Relaxed point defects in Re3B4 (Cmcm)

Each is one defect in a periodic cell, named by the atoms that it adds and removes. Nearby atoms may have rearranged, and its site needn't be the most stable one. Unless it was free, the lattice is the bulk crystal's, which may come from another functional.

One Re vacancy (B56Re41), relaxed in r2SCAN:
97
Lattice="-2.8719 0 -9.1636 1.436 10.54 9.1636 10.0517 10.54 4.5818" pbc="T T T"
B -0.018 3.715 -7.119
B -1.474 2.712 -6.624
Re -1.442 0.659 -5.729
Re 1.422 4.741 -5.718
B -1.448 2.692 -4.844
B 1.437 6.815 -4.814
B -0.022 3.716 -4.335
B 2.882 7.832 -4.327
Re 0 1.664 -3.441
Re -0.023 5.788 -3.431
Re 2.934 5.8 -3.448
Re 5.751 9.868 -3.435
B -0.003 3.704 -2.526
B 0 7.823 -2.541
B 2.878 7.828 -2.545
B 1.423 2.698 -2.031
B -1.43 6.809 -2.015
B 1.434 6.802 -2.031
B 4.326 6.822 -2.04
Re 1.451 4.723 -1.167
Re -1.428 8.842 -1.133
Re 1.435 8.836 -1.138
Re 4.308 8.853 -1.147
Re 2.87 11.196 -1.144
Re 5.753 11.195 -1.145
B 1.401 2.714 -0.252
B 4.293 6.823 -0.252
B 5.76 13.234 -0.26
B 1.362 6.792 -0.212
B 2.853 3.715 0.243
B 7.185 14.242 0.236
B 0.007 3.798 0.312
B 0.002 7.812 0.262
B 2.854 7.827 0.252
B 5.74 7.827 0.253
Re 2.867 5.783 1.148
Re -0.003 9.853 1.144
Re 2.871 9.868 1.146
Re 5.744 9.873 1.148
Re 1.43 12.212 1.144
Re 4.308 12.22 1.149
Re 7.205 16.327 1.139
Re 7.184 12.201 1.151
B -0.001 7.813 2.028
B 2.853 7.826 2.038
B 5.737 7.832 2.037
B 4.298 14.254 2.045
B 7.206 14.254 2.044
B 1.36 6.793 2.494
B 4.288 6.82 2.548
B 2.864 13.24 2.546
B 5.75 13.235 2.543
B 8.631 13.231 2.555
Re 1.431 8.843 3.422
Re 7.185 8.85 3.427
Re 4.305 8.851 3.445
Re 2.866 11.193 3.432
Re 5.748 11.194 3.439
Re 8.628 11.193 3.439
Re 5.76 15.281 3.426
Re 8.598 15.269 3.411
Re 1.457 4.729 3.461
B 1.433 6.809 4.304
B 2.869 13.236 4.329
B 5.754 13.241 4.327
B 8.655 13.252 4.334
B 5.767 17.361 4.325
B 8.693 17.333 4.376
B 2.866 7.824 4.837
B 4.321 14.254 4.827
B 7.201 14.255 4.828
B 7.202 18.367 4.834
Re 2.869 9.871 5.725
Re 5.744 9.872 5.727
Re 4.31 12.219 5.723
Re 7.186 12.217 5.73
Re 10.055 12.202 5.726
Re 7.189 16.323 5.725
B 4.299 14.263 6.629
B 7.202 14.256 6.631
B 10.047 14.339 6.56
B 7.202 18.366 6.619
B 5.748 13.239 7.127
B 8.653 13.253 7.125
B 8.691 17.331 7.086
Re 2.872 11.201 8.016
Re 5.745 15.291 8.019
Re 8.604 15.261 8.041
Re 8.619 19.375 8.012
B 5.741 13.239 8.911
B 8.619 17.341 8.903
B 7.191 14.261 9.407
B 10.054 18.361 9.412
Re 7.12 16.341 10.32
Re 10.061 20.408 10.309
B 10.06 18.362 11.198
B 8.618 17.355 11.686
